Relaxed structures from a DFT study of an O vacancy near the interface of SiO2 on Si(001) (model 2)

They can include metastable forms and reference structures, such as a clean host or a free molecule. Learned potentials proposed many of the starting structures, and made any amorphous part.

A reaction's end (H8O84Si167), relaxed in r2SCAN:
259
Lattice="12.1738 0 0 0 12.1738 0 0.0833 -0.0539 29.9199" pbc="T T T"
H 12.111 8.173 0.053
Si 9.061 6.94 0.206
Si 7.018 10.736 0.533
Si 4.109 5.237 0.662
O 7.843 7.921 0.66
Si 0.932 0.393 0.799
O 8.598 5.563 0.921
H 3.522 1.221 1.108
Si 10.059 2.997 1.083
O 3.861 6.787 1.053
Si 11.156 7.744 1.09
O 2.04 11.407 1.134
Si 4.907 1.75 1.211
Si 0.023 4.087 1.211
Si 10.903 11.629 1.243
Si 7.307 8.83 1.936
O 2.982 9.086 1.879
Si 6.14 0.041 2.206
Si 8.73 4.577 2.225
Si 1.13 2.32 2.285
Si 4.733 3.746 2.366
Si 3.535 7.636 2.41
Si 2.507 10.55 2.447
Si 9.915 1.135 2.47
Si 12.05 6.055 2.459
Si 10.986 9.645 2.46
Si 6.735 4.259 3.531
Si 5.582 7.984 3.505
Si 7.924 0.647 3.628
Si 9.024 9.175 3.616
Si 4.347 11.481 3.61
Si 2.952 2.989 3.673
Si 1.791 6.66 3.7
Si 10.268 5.444 3.816
Si 0.631 10.207 3.821
Si 11.642 1.797 3.863
Si 6.125 6.11 4.898
Si 3.672 1.148 4.971
Si 7.303 2.462 4.986
Si 2.387 4.821 5.046
Si 9.632 7.335 5.04
Si 4.931 9.698 5.013
Si 8.483 10.979 5.013
Si 0.043 12.091 5.118
Si 10.967 3.639 5.15
Si 1.215 8.413 5.163
Si 5.482 1.811 6.348
Si 4.285 5.458 6.309
Si 1.886 0.546 6.41
Si 9.107 3.018 6.421
Si 7.852 6.69 6.406
Si 11.495 7.869 6.429
Si 3.096 9.073 6.401
Si 6.697 10.343 6.404
Si 10.332 11.522 6.394
Si 0.612 4.252 6.481
Si 6.088 -0.007 7.74
Si 4.876 3.636 7.72
Si 3.674 7.25 7.746
Si 9.739 1.174 7.752
Si 1.246 2.38 7.767
Si 8.496 4.856 7.764
Si 12.137 6.069 7.815
Si 7.275 8.518 7.774
Si 10.93 9.711 7.775
Si 2.469 10.901 7.765
Si 7.926 0.561 9.101
Si 11.581 1.759 9.114
Si 3.06 3.013 9.12
Si 6.685 4.227 9.127
Si 1.826 6.691 9.123
Si 5.459 7.896 9.134
Si 9.108 9.109 9.132
Si 0.611 10.312 9.11
Si 4.273 11.554 9.113
Si 10.316 5.44 9.155
Si 3.653 1.175 10.501
Si 7.304 2.362 10.456
Si 10.943 3.576 10.466
Si 2.434 4.849 10.461
Si 6.092 6.075 10.482
Si 9.722 7.297 10.489
Si 1.212 8.514 10.503
Si 4.847 9.74 10.48
Si 8.531 10.938 10.502
Si 12.19 12.115 10.507
Si 5.499 1.753 11.841
Si 9.123 2.935 11.823
Si 0.597 4.22 11.798
Si 4.263 5.458 11.824
Si 6.674 10.358 11.816
Si 1.84 0.533 11.892
Si 7.91 6.703 11.852
Si 11.537 7.915 11.857
Si 3.026 9.165 11.867
Si 10.373 11.507 11.891
Si 4.932 3.612 13.141
Si 8.512 4.798 13.101
Si 12.109 6.04 13.134
Si 3.65 7.314 13.147
Si 1.242 2.413 13.161
Si 7.304 8.585 13.179
Si 9.742 1.141 13.256
Si 10.97 9.702 13.32
Si 6.038 12.104 13.261
Si 2.405 10.905 13.371
Si 1.777 6.681 14.403
Si 11.617 1.827 14.547
Si 3.131 2.966 14.458
Si 6.742 4.242 14.516
Si 10.272 5.41 14.49
Si 5.486 7.938 14.495
Si 7.875 0.504 14.601
Si 9.073 9.18 14.636
Si 4.263 11.475 14.743
Si 0.576 10.278 14.807
Si 2.634 4.906 15.622
Si 7.435 2.438 15.844
Si 6.311 6.176 15.794
Si 9.309 7.134 15.765
Si 11.016 3.672 15.909
Si 3.689 1.246 15.976
Si 1.095 8.236 16.036
Si 12.149 0.097 16.061
Si 4.832 9.546 16.104
Si 8.469 10.962 16.155
O 7.815 6.661 16.393
Si 0.854 4.307 16.974
Si 4.219 5.983 17.033
Si 5.603 1.99 17.19
Si 9.368 2.582 17.231
Si 11.161 7.586 17.152
Si 10.096 0.208 17.295
Si 3.196 8.175 17.281
Si 1.854 0.727 17.389
Si 6.71 9.966 17.54
H 0.878 5.486 17.885
O 10.901 8.974 18.001
O 5.376 3.345 18.067
H 2.256 11.684 18.142
O 6.066 0.867 18.257
O 11.026 6.413 18.309
Si 1.571 2.791 18.541
O 9.085 3.343 18.678
Si 4.287 4.352 18.719
H 11.759 6.148 18.87
O 3.037 8.515 18.885
Si 6.056 11.635 19.039
O 2.973 3.456 19.083
Si 7.233 8.397 19.319
O 6.289 7.062 19.45
O 8.806 7.935 19.364
Si 10.143 8.848 19.434
Si 10.415 11.743 19.527
O 4.559 11.408 19.634
O 9.642 10.336 19.742
O 0.494 2.873 19.764
O 12.014 11.705 19.886
O 4.867 4.932 20.115
Si 8.893 3.281 20.287
O 7.111 11.777 20.269
Si 2.998 8.329 20.493
H 6.945 9.184 20.544
O 7.818 2.12 20.627
Si 5.417 6.359 20.641
O 11.201 8.491 20.574
O 9.67 0.422 20.684
O 2.318 0.06 20.773
O 10.341 3.035 20.97
O 8.256 4.592 21.002
O 4.162 7.32 20.995
O 1.548 7.79 20.951
Si 3.645 11.3 20.958
Si 8.099 0.595 21.073
Si 11.914 2.769 21.188
O 3.21 9.765 21.182
Si 0.746 12.127 21.176
Si 0.068 7.839 21.597
O 0.146 1.322 21.785
O 11.729 6.319 21.751
O 6.315 6.03 21.951
O 4.536 11.736 22.224
O 0.225 3.845 22.278
Si 7.345 4.83 22.334
O 0.678 10.993 22.295
H 7.914 0.384 22.511
O 6.58 3.461 22.779
Si 12.036 5.267 22.929
O 12.193 8.627 23.021
Si 12.207 10.176 23.508
O 8.245 5.255 23.618
O 1.147 5.816 23.721
Si 4.583 0.016 23.768
O 4.957 1.582 23.753
O 10.708 10.741 23.765
O 10.824 5.264 23.979
Si 6.105 2.652 24.102
O 3.123 11.899 24.41
Si 9.439 4.784 24.613
O 5.698 11.399 24.615
O 9.542 3.168 24.716
O 8.199 10.638 24.749
O 7.322 1.85 24.828
O 0.972 10.384 24.821
O 6.317 8.878 24.94
O 3.233 5.223 25.017
O 5.609 6.347 24.96
Si 9.722 11.088 25.004
O 5.473 3.733 25.113
O 9.662 0.53 25.215
Si 1.648 5.408 25.188
Si 6.721 10.392 25.332
Si 8.83 1.908 25.431
Si 4.738 5.099 25.509
Si 2.369 10.932 25.457
O 0.977 3.975 25.595
Si 6.058 7.6 25.876
O 3.322 9.687 25.861
O 9.242 5.449 26.081
O 1.272 6.618 26.201
O 10.304 10.164 26.197
O 2.904 2.426 26.56
O 7.404 7.245 26.698
O 0.443 1.554 26.807
Si 1.374 2.905 26.757
O 2.1 11.711 26.844
O 4.877 7.91 26.938
O 8.773 2.223 27.013
O 6.672 10.538 26.965
O 4.72 5.167 27.127
H 3.625 2.666 27.153
Si 8.292 6.021 27.263
Si 3.737 8.994 27.274
O 12.018 8.505 27.495
Si 1.093 7.433 27.59
Si 11.111 9.867 27.556
Si 0.884 0.219 27.651
O 7.304 4.817 27.741
O 11.967 11.216 27.842
O 2.431 8.296 27.921
O 5.433 2.919 28.072
O 1.14 3.697 28.131
Si 5.773 4.511 28.149
O 5.514 0.296 28.252
O 4.411 10.066 28.299
Si 5.833 10.868 28.342
O 9.264 0.141 28.488
Si 8.873 1.714 28.528
O 9.153 6.585 28.518
O 0.927 6.281 28.737
O 9.981 9.774 28.739
Si 5.864 1.676 29.034
O 1.276 0.719 29.146
O 7.457 1.83 29.293
Si 1.313 4.783 29.293
O 9.883 2.634 29.39
O 5.5 5.119 29.613
Si 9.379 11.08 29.572
O 2.886 4.708 29.742

A reaction's end (H8O84Si167), relaxed in r2SCAN:
259
Lattice="12.1738 0 0 0 12.1738 0 0.0833 -0.0539 29.9199" pbc="T T T"
H 12.116 8.201 0.061
Si 9.061 6.961 0.199
Si 7.015 10.76 0.543
Si 4.096 5.257 0.667
O 7.844 7.945 0.655
Si 0.924 0.42 0.816
O 8.599 5.586 0.919
H 3.512 1.243 1.121
Si 10.052 3.023 1.098
O 3.841 6.807 1.055
Si 11.154 7.769 1.09
O 2.032 11.432 1.14
Si 4.897 1.772 1.224
Si 0.015 4.108 1.23
Si 10.897 11.657 1.256
Si 7.306 8.85 1.936
O 2.972 9.11 1.884
Si 6.134 0.065 2.215
Si 8.723 4.607 2.23
Si 1.123 2.343 2.302
Si 4.724 3.771 2.373
Si 3.525 7.659 2.413
Si 9.91 1.161 2.484
Si 12.043 6.082 2.466
Si 10.979 9.668 2.463
Si 2.5 10.574 2.453
Si 6.728 4.285 3.534
Si 5.575 8.007 3.502
Si 7.918 0.672 3.637
Si 9.018 9.198 3.619
Si 4.34 11.506 3.615
Si 2.946 3.015 3.684
Si 1.783 6.687 3.707
Si 10.26 5.472 3.822
Si 0.622 10.234 3.827
Si 11.636 1.821 3.878
Si 6.116 6.136 4.897
Si 3.666 1.172 4.978
Si 7.297 2.488 4.99
Si 9.625 7.361 5.046
Si 4.926 9.721 5.013
Si 8.478 11.003 5.018
Si 2.377 4.848 5.053
Si 0.037 12.115 5.133
Si 10.959 3.666 5.159
Si 1.207 8.442 5.169
Si 4.277 5.487 6.31
Si 1.884 0.57 6.421
Si 5.476 1.837 6.351
Si 9.1 3.042 6.428
Si 7.843 6.713 6.406
Si 11.487 7.898 6.435
Si 3.09 9.103 6.402
Si 6.69 10.367 6.403
Si 10.322 11.548 6.406
Si 0.604 4.278 6.489
Si 6.083 0.017 7.739
Si 4.867 3.664 7.718
Si 3.665 7.281 7.744
Si 9.726 1.201 7.766
Si 1.238 2.405 7.774
Si 8.487 4.881 7.766
Si 12.13 6.098 7.819
Si 7.266 8.54 7.769
Si 10.925 9.738 7.785
Si 2.474 10.927 7.779
Si 7.907 0.588 9.114
Si 11.574 1.782 9.123
Si 3.055 3.04 9.12
Si 6.672 4.256 9.125
Si 1.821 6.723 9.122
Si 5.449 7.926 9.13
Si 9.095 9.13 9.128
Si 0.611 10.339 9.118
Si 4.284 11.578 9.127
Si 10.306 5.467 9.154
Si 3.651 1.204 10.503
Si 7.266 2.393 10.464
Si 10.935 3.606 10.464
Si 2.432 4.881 10.454
Si 6.081 6.109 10.471
Si 9.713 7.324 10.487
Si 1.217 8.543 10.511
Si 4.865 9.763 10.498
Si 8.517 10.954 10.501
Si 12.185 12.137 10.518
Si 9.101 2.959 11.8
Si 0.596 4.256 11.787
Si 4.26 5.492 11.817
Si 7.892 6.739 11.842
Si 1.844 0.563 11.892
Si 5.464 1.799 11.877
Si 11.531 7.942 11.852
Si 3.037 9.198 11.871
Si 6.69 10.371 11.856
Si 10.357 11.505 11.883
Si 1.244 2.451 13.144
Si 8.474 4.824 13.062
Si 12.115 6.075 13.126
Si 3.681 7.347 13.142
Si 9.704 1.148 13.209
Si 4.88 3.671 13.184
Si 7.354 8.598 13.232
Si 10.971 9.713 13.335
Si 6.014 12.131 13.271
Si 2.414 10.937 13.373
Si 11.589 1.82 14.45
Si 10.246 5.403 14.426
Si 1.791 6.76 14.376
Si 3.063 3.063 14.521
Si 6.734 4.265 14.518
Si 5.515 7.961 14.512
Si 7.864 0.508 14.587
Si 9.143 9.136 14.732
Si 0.583 10.313 14.796
Si 4.248 11.519 14.771
Si 2.484 5.009 15.702
Si 7.403 2.435 15.834
Si 10.973 3.632 15.789
Si 6.35 6.196 15.808
Si 9.417 7.056 15.879
Si 12.134 0.141 15.981
Si 3.655 1.313 15.988
Si 1.126 8.299 16.038
Si 4.836 9.568 16.113
Si 8.476 10.969 16.147
O 7.872 6.625 16.439
Si 0.488 4.738 16.978
Si 4.212 6.043 17.007
Si 11.563 6.945 17.126
Si 10.096 0.253 17.213
Si 5.586 2.003 17.207
Si 9.355 2.581 17.172
Si 1.716 1.03 17.3
Si 3.203 8.224 17.32
Si 6.724 9.959 17.534
O 5.399 3.367 18.08
H 2.079 0.009 18.314
O 6.072 0.868 18.263
Si 1.4 3.147 18.441
O 9.131 3.312 18.65
Si 4.277 4.402 18.638
O 11.403 7.395 18.72
O 10.505 9.906 18.75
O 2.936 3.512 18.872
O 3.01 8.586 18.92
Si 5.998 11.613 19.004
Si 10.63 11.459 19.248
O 8.88 7.923 19.344
Si 7.301 8.393 19.328
Si 10.407 8.454 19.447
O 1.742 5.854 19.502
O 6.297 7.097 19.481
H 0.931 6.364 19.622
O 4.493 11.433 19.584
O 0.558 2.979 19.819
O 12.131 11.728 19.829
O 4.8 4.952 20.071
Si 8.942 3.096 20.245
H 1.878 5.415 20.348
O 6.987 11.62 20.289
O 8.077 1.768 20.51
Si 2.98 8.372 20.528
O 9.614 11.75 20.486
Si 5.383 6.355 20.622
H 7.093 9.165 20.572
O 2.354 0.044 20.854
O 10.374 2.858 20.945
O 10.991 8.664 20.937
Si 8.21 0.227 20.981
O 8.22 4.358 20.965
O 4.108 7.294 21.004
Si 3.695 11.312 20.98
O 1.472 8.068 21.051
Si 11.953 2.764 21.203
O 3.351 9.766 21.244
Si 0.775 12.113 21.18
O 0.201 1.321 21.789
O 11.789 6.405 21.791
Si 12.199 7.973 21.766
O 6.32 5.941 21.889
O 4.607 11.794 22.219
O 0.162 3.885 22.291
Si 7.321 4.718 22.276
O 0.625 10.962 22.283
H 8.131 0.109 22.438
O 6.542 3.366 22.733
Si 12.018 5.313 22.953
O 12.195 8.658 23.236
O 8.225 5.174 23.55
Si 12.184 10.247 23.578
O 1.143 5.819 23.746
Si 4.59 0.028 23.777
O 4.918 1.599 23.834
O 10.686 10.82 23.791
O 10.784 5.321 23.973
Si 6.098 2.644 24.115
O 3.124 11.892 24.389
Si 9.408 4.792 24.594
O 5.695 11.417 24.641
O 9.559 3.183 24.742
O 7.332 1.858 24.829
O 8.193 10.665 24.786
O 0.934 10.524 24.883
O 3.236 5.207 25.012
O 5.589 6.385 24.959
O 6.309 8.902 24.958
Si 9.711 11.123 25.044
O 5.525 3.781 25.098
Si 1.656 5.413 25.209
O 9.657 0.558 25.28
Si 6.714 10.412 25.36
Si 8.826 1.936 25.46
Si 4.745 5.117 25.506
Si 2.37 10.988 25.488
O 0.962 3.991 25.611
Si 6.032 7.627 25.891
O 3.28 9.711 25.887
O 9.176 5.484 26.043
O 1.301 6.628 26.222
O 10.306 10.18 26.215
O 2.904 2.485 26.565
O 7.366 7.269 26.73
O 0.44 1.57 26.818
Si 1.364 2.926 26.774
O 4.844 7.933 26.943
O 2.149 11.782 26.876
O 8.743 2.267 27.037
O 6.662 10.552 26.991
O 4.724 5.183 27.123
H 3.608 2.659 27.2
Si 8.269 6.043 27.265
Si 3.714 9.019 27.297
O 12.012 8.51 27.498
Si 1.09 7.444 27.609
Si 11.122 9.883 27.568
Si 0.896 0.245 27.669
O 7.299 4.832 27.758
O 12.003 11.218 27.844
O 2.416 8.318 27.956
O 5.428 2.935 28.083
O 1.115 3.71 28.149
Si 5.766 4.528 28.156
O 5.501 0.316 28.267
O 4.398 10.086 28.318
Si 5.82 10.887 28.365
O 9.267 0.171 28.492
Si 8.862 1.741 28.545
O 9.152 6.602 28.509
O 0.911 6.293 28.752
O 9.993 9.803 28.754
Si 5.855 1.694 29.05
O 1.265 0.755 29.165
O 7.447 1.839 29.316
Si 1.301 4.797 29.309
O 9.873 2.662 29.406
O 5.486 5.142 29.616
Si 9.38 11.109 29.579
O 2.877 4.721 29.745

A reaction's end (H8O84Si167), relaxed in r2SCAN:
259
Lattice="12.1738 0 0 0 12.1738 0 0.0833 -0.0539 29.9199" pbc="T T T"
H 12.113 8.195 0.054
Si 9.055 6.967 0.201
Si 7.013 10.761 0.543
Si 4.098 5.266 0.66
O 7.839 7.948 0.666
Si 0.922 0.422 0.809
O 8.592 5.588 0.913
H 3.51 1.251 1.117
Si 10.042 3.025 1.083
O 3.852 6.816 1.055
Si 11.15 7.773 1.087
O 2.031 11.439 1.145
Si 4.897 1.776 1.217
Si 0.005 4.115 1.216
Si 10.895 11.66 1.256
Si 7.301 8.858 1.942
O 2.97 9.119 1.886
Si 6.13 0.071 2.214
Si 8.717 4.611 2.225
Si 1.115 2.352 2.292
Si 4.721 3.778 2.365
Si 3.525 7.668 2.411
Si 9.9 1.168 2.475
Si 12.037 6.087 2.46
Si 10.978 9.673 2.464
Si 2.497 10.582 2.458
Si 6.721 4.298 3.532
Si 5.57 8.022 3.508
Si 7.91 0.685 3.636
Si 9.014 9.213 3.623
Si 4.334 11.519 3.618
Si 2.937 3.028 3.674
Si 1.778 6.698 3.701
Si 10.252 5.484 3.816
Si 0.617 10.245 3.83
Si 11.624 1.836 3.868
Si 6.111 6.151 4.899
Si 3.655 1.189 4.975
Si 7.286 2.504 4.99
Si 2.372 4.861 5.047
Si 9.619 7.374 5.045
Si 4.919 9.737 5.019
Si 8.47 11.019 5.021
Si 0.022 12.133 5.126
Si 10.948 3.681 5.153
Si 1.203 8.452 5.168
Si 4.269 5.505 6.308
Si 1.866 0.595 6.414
Si 5.462 1.859 6.353
Si 9.087 3.066 6.426
Si 7.837 6.734 6.409
Si 11.481 7.916 6.434
Si 3.082 9.12 6.405
Si 6.681 10.388 6.41
Si 10.311 11.573 6.408
Si 0.594 4.301 6.481
Si 6.067 0.042 7.744
Si 4.858 3.69 7.721
Si 3.657 7.295 7.747
Si 9.713 1.231 7.767
Si 1.225 2.433 7.77
Si 8.476 4.903 7.772
Si 12.119 6.117 7.818
Si 7.258 8.561 7.777
Si 10.915 9.759 7.781
Si 2.452 10.952 7.768
Si 7.892 0.626 9.116
Si 11.56 1.822 9.122
Si 3.038 3.078 9.119
Si 6.661 4.282 9.136
Si 1.808 6.746 9.125
Si 5.44 7.941 9.135
Si 9.09 9.158 9.132
Si 0.596 10.367 9.116
Si 4.251 11.611 9.119
Si 10.296 5.493 9.159
Si 12.179 0.004 10.506
Si 3.639 1.249 10.495
Si 7.263 2.427 10.483
Si 10.925 3.64 10.481
Si 2.409 4.911 10.471
Si 6.066 6.126 10.494
Si 9.698 7.348 10.493
Si 1.192 8.566 10.508
Si 4.82 9.785 10.473
Si 8.512 10.994 10.493
Si 9.098 2.997 11.829
Si 0.574 4.3 11.82
Si 4.233 5.516 11.841
Si 6.649 10.412 11.794
Si 1.831 0.626 11.881
Si 5.448 1.84 11.881
Si 7.887 6.756 11.859
Si 11.512 7.967 11.859
Si 3.006 9.213 11.871
Si 10.356 11.567 11.875
Si 8.481 4.853 13.117
Si 6.02 -0.019 13.236
Si 9.734 1.199 13.243
Si 1.228 2.495 13.174
Si 4.857 3.697 13.213
Si 12.078 6.117 13.172
Si 3.615 7.36 13.169
Si 7.273 8.649 13.167
Si 10.952 9.767 13.302
Si 2.416 10.998 13.329
Si 11.599 1.911 14.537
Si 6.712 4.3 14.543
Si 10.234 5.454 14.523
Si 1.737 6.777 14.454
Si 5.465 7.992 14.495
Si 7.864 0.541 14.559
Si 3.04 3.09 14.564
Si 9.043 9.256 14.615
Si 0.579 10.42 14.728
Si 4.266 11.537 14.727
Si 7.408 2.446 15.81
Si 2.45 5.017 15.795
Si 6.287 6.244 15.812
Si 9.266 7.233 15.752
Si 12.156 0.178 16.011
Si 3.685 1.294 15.97
Si 11 3.708 15.953
Si 1.141 8.481 15.993
Si 4.829 9.604 16.105
Si 8.459 11.024 16.134
O 7.794 6.751 16.421
H 11.85 6.071 16.657
Si 11.343 7.452 16.903
Si 4.18 6.058 17.052
Si 10.095 0.283 17.223
Si 5.609 2.014 17.188
Si 9.322 2.596 17.187
Si 0.712 4.346 17.284
Si 3.195 8.263 17.32
Si 1.884 0.672 17.355
Si 6.713 10.013 17.526
O 5.485 3.449 17.958
H 2.27 11.58 18.038
O 6.006 0.932 18.334
Si 1.673 2.678 18.568
O 11.251 7.514 18.561
O 8.996 3.293 18.656
Si 4.345 4.365 18.666
O 0.561 5.213 18.691
H 12.22 6.026 18.793
O 10.439 9.978 18.8
O 3.009 8.559 18.93
O 3.119 3.349 18.969
Si 5.992 11.649 19.023
Si 7.241 8.446 19.342
Si 10.622 11.524 19.281
O 6.31 7.097 19.444
O 8.822 8.022 19.465
Si 10.357 8.518 19.471
O 4.505 11.388 19.625
O 12.145 11.755 19.822
O 0.832 2.61 19.953
O 4.919 4.91 20.078
Si 8.993 3.092 20.263
O 7.023 11.659 20.274
Si 2.997 8.317 20.536
O 9.644 11.809 20.548
Si 5.446 6.339 20.613
H 6.908 9.209 20.565
O 8.113 1.803 20.652
O 10.505 2.812 20.738
O 2.349 0.02 20.887
O 11.069 8.618 20.904
Si 8.219 0.241 21.038
O 8.359 4.366 21.044
O 4.153 7.259 20.979
O 1.514 7.868 21.003
Si 3.68 11.267 21.006
Si 12.027 2.64 21.22
Si 0.764 12.067 21.211
O 3.298 9.723 21.259
Si 0.067 7.856 21.729
O 11.744 6.321 21.773
O 0.121 1.2 21.922
O 6.409 5.963 21.871
O 0.629 10.843 22.233
O 4.61 11.722 22.24
O 0.148 3.792 22.296
Si 7.387 4.731 22.302
H 8.095 0.043 22.482
O 6.57 3.391 22.73
Si 12.027 5.237 22.928
O 0.077 8.558 23.199
Si 12.206 10.146 23.547
O 8.243 5.181 23.608
O 1.159 5.757 23.706
Si 4.604 0.01 23.782
O 4.947 1.581 23.784
O 10.706 10.717 23.781
O 10.82 5.27 23.987
Si 6.116 2.635 24.091
O 3.135 11.892 24.399
Si 9.444 4.764 24.619
O 9.578 3.151 24.735
O 5.709 11.414 24.66
O 7.346 1.839 24.801
O 0.964 10.46 24.842
O 8.203 10.63 24.777
O 5.584 6.366 24.936
O 3.237 5.184 25.015
O 6.309 8.887 24.952
Si 9.728 11.078 25.02
O 5.522 3.752 25.088
O 9.674 0.519 25.229
Si 1.654 5.388 25.185
Si 8.842 1.896 25.434
Si 6.726 10.392 25.362
Si 4.749 5.095 25.492
Si 2.377 10.957 25.471
O 0.965 3.972 25.614
Si 6.042 7.601 25.872
O 3.309 9.694 25.871
O 9.227 5.442 26.079
O 1.287 6.617 26.183
O 10.306 10.163 26.219
O 2.906 2.445 26.566
O 7.384 7.229 26.691
O 0.442 1.551 26.814
Si 1.37 2.904 26.772
O 4.865 7.91 26.938
O 2.13 11.739 26.861
O 8.751 2.218 27.014
O 6.677 10.534 26.994
O 4.742 5.17 27.108
H 3.618 2.657 27.18
Si 8.286 6.021 27.265
Si 3.729 8.995 27.28
O 12.016 8.498 27.489
Si 1.091 7.427 27.576
Si 11.121 9.867 27.571
Si 0.894 0.223 27.662
O 7.313 4.814 27.765
O 2.425 8.291 27.923
O 11.995 11.205 27.851
O 5.43 2.926 28.078
O 1.135 3.685 28.152
Si 5.775 4.518 28.151
O 5.493 0.3 28.261
O 4.406 10.062 28.31
Si 5.823 10.872 28.36
O 9.277 0.153 28.491
Si 8.864 1.72 28.531
O 9.145 6.611 28.512
O 0.907 6.278 28.719
O 9.995 9.785 28.76
Si 5.853 1.68 29.04
O 1.271 0.738 29.156
O 7.447 1.817 29.298
Si 1.3 4.791 29.296
O 9.862 2.657 29.391
O 5.484 5.141 29.606
Si 9.383 11.096 29.581
O 2.873 4.736 29.745
